Relaxed structures: Pnma Li3PO4(100) on I4/mmm Ca4Bi2O(001)

3 cells of Li3PO4(100) on 4 of Ca4Bi2O(001), with [001] along [010]; the film is strained by +3.8% and −3.2% in the plane and −0.9% along its normal. The learned potential PET-MAD placed the film on the substrate, for up to three pairs of terminations. DFT then relaxed up to 6 Å on each side of the interface, with the rest of the substrate held and the rest of the film rigid, and the same atoms of each slab alone.

The interface (24 Bi, 48 Ca, 72 Li, 108 O and 24 P atoms), relaxed in r2SCAN+rVV10:
276
Lattice="4.7218 0 0 0 18.8873 0 0 0 56" pbc="T T F"
Ca 4.719 0 6.624
Ca 4.719 4.722 6.624
Ca 4.719 9.444 6.624
Ca 4.719 14.165 6.624
Bi 2.355 2.361 6.768
Bi 2.355 7.083 6.768
Bi 2.355 11.805 6.768
Bi 2.355 16.526 6.768
Ca 2.358 -0.001 9.149
O 4.721 -0.002 9.085
Ca 2.358 4.721 9.149
O 4.721 4.72 9.085
Ca 2.358 9.443 9.149
O 4.721 9.442 9.085
Ca 2.358 14.165 9.149
O 4.721 14.164 9.085
Ca 0 2.36 9.15
Ca 0 7.082 9.15
Ca 0 11.803 9.15
Ca 0 16.525 9.15
Bi 2.361 2.361 11.468
Bi 2.361 7.083 11.468
Bi 2.361 11.805 11.468
Bi 2.361 16.526 11.468
Ca 0 0 11.84
Ca 0 4.722 11.84
Ca 0 9.444 11.84
Ca 0 14.165 11.84
Ca 2.361 2.361 14.698
Ca 2.361 7.083 14.698
Ca 2.361 11.805 14.698
Ca 2.361 16.526 14.698
Bi 0 0 15.069
Bi 0 4.722 15.069
Bi 0 9.444 15.069
Bi 0 14.165 15.069
Ca 2.361 0 17.385
Ca 0 2.361 17.385
O 2.361 2.361 17.385
Ca 2.361 4.722 17.385
Ca 0 7.083 17.385
O 2.361 7.083 17.385
Ca 2.361 9.444 17.385
Ca 0 11.805 17.385
O 2.361 11.805 17.385
Ca 2.361 14.165 17.385
Ca 0 16.526 17.385
O 2.361 16.526 17.385
Bi 0 0 19.701
Bi 0 4.722 19.701
Bi 0 9.444 19.701
Bi 0 14.165 19.701
Ca 2.361 2.361 20.073
Ca 2.361 7.083 20.073
Ca 2.361 11.805 20.073
Ca 2.361 16.526 20.073
Ca 0 0 22.931
Ca 0 4.722 22.931
Ca 0 9.444 22.931
Ca 0 14.165 22.931
Bi 2.361 2.361 23.302
Bi 2.361 7.083 23.302
Bi 2.361 11.805 23.302
Bi 2.361 16.526 23.302
O 0.004 14.165 25.322
Ca 2.366 14.165 25.548
Ca 2.362 9.475 25.605
Ca 0.002 11.869 25.571
Ca 0.002 16.462 25.571
Ca 2.362 18.856 25.605
Ca 4.718 2.365 25.668
Ca 2.355 4.722 25.692
O 4.716 4.722 25.678
Ca 4.718 7.079 25.668
O 0 9.472 25.696
O 0 18.859 25.696
Bi 2.364 11.905 27.883
Bi 2.364 16.426 27.883
Bi 2.345 2.274 28.003
Bi 2.345 7.17 28.003
Ca 0.007 9.58 28.187
Ca 0.007 18.751 28.187
Ca 4.693 4.722 28.525
Ca 0.066 14.165 28.639
Li 2.611 9.496 30.643
O 4.541 9.889 30.571
O 4.541 18.445 30.571
Li 2.611 18.839 30.643
Li 2.637 3.128 30.708
Li 2.637 6.319 30.708
Li 2.637 12.545 30.678
Li 2.637 15.789 30.678
O 4.566 3.484 30.761
O 4.566 5.963 30.76
O 4.606 12.461 30.778
O 4.605 15.873 30.779
Li 4.595 1.578 31.416
Li 4.595 7.869 31.416
P 0.318 11.112 31.401
P 0.318 17.223 31.401
P 0.347 4.724 31.532
O 1.894 4.723 31.499
O 1.856 11.032 31.464
O 1.856 17.302 31.464
Li 4.482 14.167 31.705
O 2.619 1.523 31.787
O 2.619 7.923 31.787
O 2.507 14.167 31.795
O 4.515 11.02 32.854
O 4.516 17.315 32.855
O 4.598 4.724 32.998
P 2.114 1.545 33.245
O 0.568 1.553 33.232
Li 2.615 4.724 33.246
O 0.568 7.895 33.232
P 2.114 7.902 33.244
Li 2.581 11.02 33.196
Li 2.581 17.314 33.196
P 2.08 14.167 33.281
O 0.54 14.167 33.384
O 2.59 0.277 33.988
O 2.601 2.821 33.97
Li 4.533 3.109 34.044
Li 4.533 6.339 34.044
O 2.6 6.626 33.971
O 2.591 9.17 33.987
Li 4.527 9.46 34.009
O 2.598 12.891 33.98
O 2.599 15.443 33.98
Li 4.527 18.875 34.01
Li 4.509 12.568 34.051
Li 4.51 15.768 34.051
Li 2.157 3.153 35.824
Li 2.157 6.294 35.826
Li 2.157 9.449 35.824
Li 2.157 12.59 35.826
Li 2.157 15.745 35.824
Li 2.157 18.885 35.826
O 0.236 3.443 35.902
O 0.232 6.007 35.903
O 0.236 9.739 35.902
O 0.232 12.302 35.903
O 0.236 16.035 35.902
O 0.232 18.598 35.903
O 2.921 4.723 36.576
P 4.463 4.724 36.614
O 2.921 11.018 36.576
P 4.463 11.02 36.614
O 2.921 17.314 36.576
P 4.463 17.316 36.614
Li 0.234 1.576 36.693
Li 0.234 7.872 36.693
Li 0.234 14.168 36.693
O 2.213 1.576 36.95
O 2.213 7.872 36.95
O 2.213 14.168 36.95
O 0.208 4.724 38.081
O 0.208 11.02 38.081
O 0.208 17.315 38.081
Li 2.188 4.723 38.337
Li 2.188 11.019 38.337
Li 2.188 17.315 38.337
P 2.68 1.576 38.417
P 2.68 7.871 38.417
P 2.68 14.167 38.417
O 4.222 1.577 38.454
O 4.222 7.873 38.454
O 4.222 14.169 38.454
O 2.189 0.292 39.127
O 2.187 2.857 39.128
O 2.189 6.588 39.127
O 2.187 9.153 39.128
O 2.189 12.884 39.127
O 2.187 15.449 39.128
Li 0.265 0.006 39.205
Li 0.265 3.146 39.206
Li 0.265 6.302 39.205
Li 0.265 9.442 39.206
Li 0.265 12.597 39.205
Li 0.265 15.738 39.206
Li 2.625 0.001 40.983
Li 2.626 3.151 40.98
Li 2.625 6.296 40.983
Li 2.626 9.447 40.98
Li 2.625 12.592 40.983
Li 2.626 15.743 40.98
O 4.549 3.442 41.059
O 4.548 6.006 41.06
O 4.549 9.738 41.059
O 4.548 12.302 41.06
O 4.549 16.034 41.059
O 4.548 18.598 41.06
O 1.862 4.724 41.732
O 1.862 11.019 41.732
O 1.862 17.315 41.732
Li 4.549 1.576 41.85
P 0.32 4.724 41.77
Li 4.549 7.872 41.85
P 0.32 11.02 41.77
Li 4.549 14.167 41.85
P 0.32 17.316 41.77
O 2.569 1.576 42.107
O 2.569 7.872 42.107
O 2.569 14.168 42.107
O 4.575 4.723 43.237
O 4.575 11.019 43.237
O 4.575 17.315 43.237
Li 2.595 4.723 43.493
Li 2.595 11.019 43.493
Li 2.595 17.315 43.493
O 0.56 1.576 43.611
P 2.102 1.576 43.574
O 0.56 7.872 43.611
P 2.102 7.872 43.574
O 0.56 14.168 43.611
P 2.102 14.168 43.574
O 2.595 0.295 44.285
O 2.594 2.859 44.283
O 2.595 6.59 44.285
O 2.594 9.155 44.283
O 2.595 12.886 44.285
O 2.594 15.451 44.283
Li 4.518 0.006 44.361
Li 4.518 3.146 44.364
Li 4.518 6.302 44.361
Li 4.518 9.441 44.364
Li 4.518 12.597 44.361
Li 4.518 15.737 44.364
Li 2.158 0.001 46.134
Li 2.159 3.148 46.133
Li 2.158 6.297 46.134
Li 2.159 9.444 46.133
Li 2.158 12.593 46.134
Li 2.159 15.739 46.133
O 0.237 3.452 46.206
O 0.234 5.997 46.206
O 0.237 9.747 46.206
O 0.234 12.293 46.206
O 0.237 16.043 46.206
O 0.234 18.589 46.206
Li 0.222 1.575 46.935
O 2.91 4.722 46.873
P 4.449 4.724 46.913
Li 0.222 7.871 46.935
O 2.91 11.018 46.873
P 4.449 11.02 46.913
Li 0.222 14.167 46.935
O 2.91 17.314 46.873
P 4.449 17.316 46.913
O 2.221 1.574 47.213
O 2.221 7.87 47.213
O 2.221 14.166 47.213
O 0.182 4.725 48.395
O 0.182 11.021 48.395
O 0.182 17.317 48.395
P 2.674 1.576 48.7
O 4.227 1.578 48.708
Li 2.236 4.724 48.672
P 2.674 7.872 48.7
O 4.227 7.874 48.708
Li 2.236 11.02 48.672
P 2.674 14.167 48.7
O 4.227 14.17 48.708
Li 2.236 17.315 48.672
Li 0.33 0.06 49.327
Li 0.328 3.094 49.331
Li 0.33 6.355 49.327
Li 0.328 9.389 49.331
Li 0.33 12.651 49.327
Li 0.328 15.685 49.331
O 2.192 0.29 49.391
O 2.189 2.861 49.391
O 2.192 6.586 49.391
O 2.189 9.157 49.391
O 2.192 12.882 49.391
O 2.189 15.452 49.391

The strained slab of Pnma Li3PO4(100) alone (72 Li, 96 O and 24 P atoms), relaxed in r2SCAN+rVV10:
192
Lattice="4.7218 0 0 0 18.8873 0 0 0 32" pbc="T T F"
Li 2.697 3.203 6.739
O 4.552 3.44 6.693
O 4.552 6.008 6.692
Li 2.697 6.245 6.739
Li 2.697 9.499 6.739
O 4.552 9.736 6.692
O 4.552 12.304 6.693
Li 2.697 12.541 6.738
Li 2.697 15.795 6.74
O 4.552 16.032 6.693
O 4.552 18.6 6.692
Li 2.696 18.837 6.738
Li 4.619 1.576 7.396
P 0.318 4.724 7.381
O 1.873 4.724 7.366
Li 4.619 7.872 7.396
P 0.318 11.02 7.381
O 1.873 11.02 7.365
Li 4.62 14.168 7.396
P 0.318 17.316 7.381
O 1.873 17.316 7.366
O 2.541 1.576 7.683
O 2.541 7.872 7.682
O 2.541 14.168 7.682
O 4.593 4.725 8.87
O 4.593 11.021 8.87
O 4.593 17.316 8.87
Li 2.588 4.724 9.141
Li 2.588 11.02 9.141
Li 2.588 17.316 9.141
O 0.55 1.577 9.209
P 2.091 1.576 9.166
O 0.55 7.872 9.209
P 2.091 7.872 9.166
O 0.551 14.168 9.209
P 2.091 14.168 9.166
O 2.6 0.304 9.875
O 2.601 2.849 9.875
O 2.6 6.6 9.875
O 2.601 9.145 9.875
O 2.6 12.895 9.875
O 2.601 15.441 9.875
Li 4.525 0.003 9.95
Li 4.526 3.151 9.95
Li 4.525 6.299 9.95
Li 4.526 9.446 9.95
Li 4.525 12.595 9.95
Li 4.526 15.742 9.95
Li 2.161 -0.001 11.731
Li 2.162 3.154 11.729
Li 2.161 6.295 11.731
Li 2.162 9.45 11.729
Li 2.161 12.591 11.731
Li 2.162 15.746 11.729
O 0.24 3.444 11.808
O 0.236 6.008 11.808
O 0.24 9.74 11.808
O 0.236 12.303 11.808
O 0.24 16.035 11.808
O 0.236 18.599 11.808
O 2.925 4.724 12.481
P 4.467 4.725 12.519
O 2.925 11.019 12.481
P 4.467 11.021 12.519
O 2.925 17.315 12.481
P 4.467 17.317 12.519
Li 0.238 1.577 12.598
Li 0.238 7.873 12.598
Li 0.238 14.169 12.598
O 2.217 1.577 12.855
O 2.217 7.873 12.855
O 2.217 14.169 12.855
O 0.212 4.725 13.986
O 0.212 11.021 13.986
O 0.212 17.316 13.986
Li 2.193 4.724 14.242
Li 2.193 11.02 14.242
Li 2.193 17.316 14.242
P 2.684 1.577 14.322
P 2.684 7.872 14.322
P 2.684 14.168 14.322
O 4.226 1.578 14.359
O 4.226 7.874 14.359
O 4.226 14.17 14.359
O 2.194 0.294 15.033
O 2.191 2.858 15.033
O 2.194 6.589 15.033
O 2.191 9.154 15.033
O 2.194 12.885 15.033
O 2.191 15.45 15.033
Li 0.269 0.007 15.11
Li 0.269 3.147 15.112
Li 0.269 6.303 15.11
Li 0.269 9.443 15.112
Li 0.269 12.598 15.11
Li 0.269 15.739 15.112
Li 2.63 0.002 16.888
Li 2.63 3.152 16.885
Li 2.63 6.297 16.888
Li 2.63 9.448 16.885
Li 2.63 12.593 16.888
Li 2.63 15.744 16.885
O 4.553 3.443 16.964
O 4.553 6.007 16.965
O 4.553 9.739 16.964
O 4.553 12.303 16.965
O 4.553 16.035 16.964
O 4.553 18.599 16.965
O 1.866 4.725 17.638
O 1.866 11.02 17.638
O 1.866 17.316 17.638
P 0.324 4.725 17.675
P 0.324 11.021 17.675
P 0.324 17.317 17.675
Li 4.554 1.577 17.755
Li 4.554 7.873 17.755
Li 4.554 14.168 17.755
O 2.573 1.577 18.012
O 2.573 7.873 18.012
O 2.573 14.168 18.012
O 4.579 4.724 19.142
O 4.579 11.02 19.142
O 4.579 17.316 19.142
Li 2.599 4.724 19.398
Li 2.599 11.02 19.398
Li 2.599 17.316 19.398
O 0.564 1.577 19.516
P 2.106 1.577 19.479
O 0.564 7.873 19.516
P 2.106 7.873 19.479
O 0.564 14.169 19.516
P 2.106 14.169 19.479
O 2.6 0.296 20.191
O 2.598 2.86 20.189
O 2.6 6.591 20.191
O 2.598 9.156 20.189
O 2.6 12.887 20.191
O 2.598 15.452 20.189
Li 4.522 0.007 20.266
Li 4.522 3.147 20.269
Li 4.522 6.303 20.266
Li 4.522 9.442 20.269
Li 4.522 12.598 20.266
Li 4.522 15.738 20.269
Li 2.162 0.002 22.039
Li 2.163 3.149 22.038
Li 2.162 6.298 22.039
Li 2.163 9.445 22.038
Li 2.162 12.594 22.039
Li 2.163 15.741 22.038
O 0.241 3.453 22.111
O 0.238 5.998 22.111
O 0.241 9.748 22.111
O 0.238 12.294 22.111
O 0.241 16.044 22.111
O 0.238 18.59 22.111
Li 0.226 1.576 22.841
O 2.914 4.723 22.778
P 4.453 4.725 22.818
Li 0.226 7.872 22.841
O 2.914 11.019 22.778
P 4.453 11.021 22.818
Li 0.226 14.168 22.841
O 2.914 17.315 22.778
P 4.453 17.317 22.818
O 2.225 1.575 23.119
O 2.225 7.871 23.119
O 2.225 14.167 23.119
O 0.186 4.726 24.3
O 0.186 11.022 24.3
O 0.186 17.318 24.3
P 2.679 1.577 24.605
O 4.232 1.579 24.613
Li 2.24 4.725 24.578
P 2.679 7.872 24.605
O 4.232 7.875 24.613
Li 2.24 11.021 24.578
P 2.679 14.168 24.605
O 4.232 14.171 24.613
Li 2.24 17.316 24.578
Li 0.334 0.061 25.233
Li 0.332 3.095 25.236
Li 0.334 6.356 25.233
Li 0.332 9.39 25.236
Li 0.334 12.652 25.233
Li 0.332 15.686 25.236
O 2.197 0.291 25.296
O 2.194 2.862 25.296
O 2.197 6.587 25.296
O 2.194 9.158 25.296
O 2.197 12.883 25.296
O 2.194 15.453 25.296
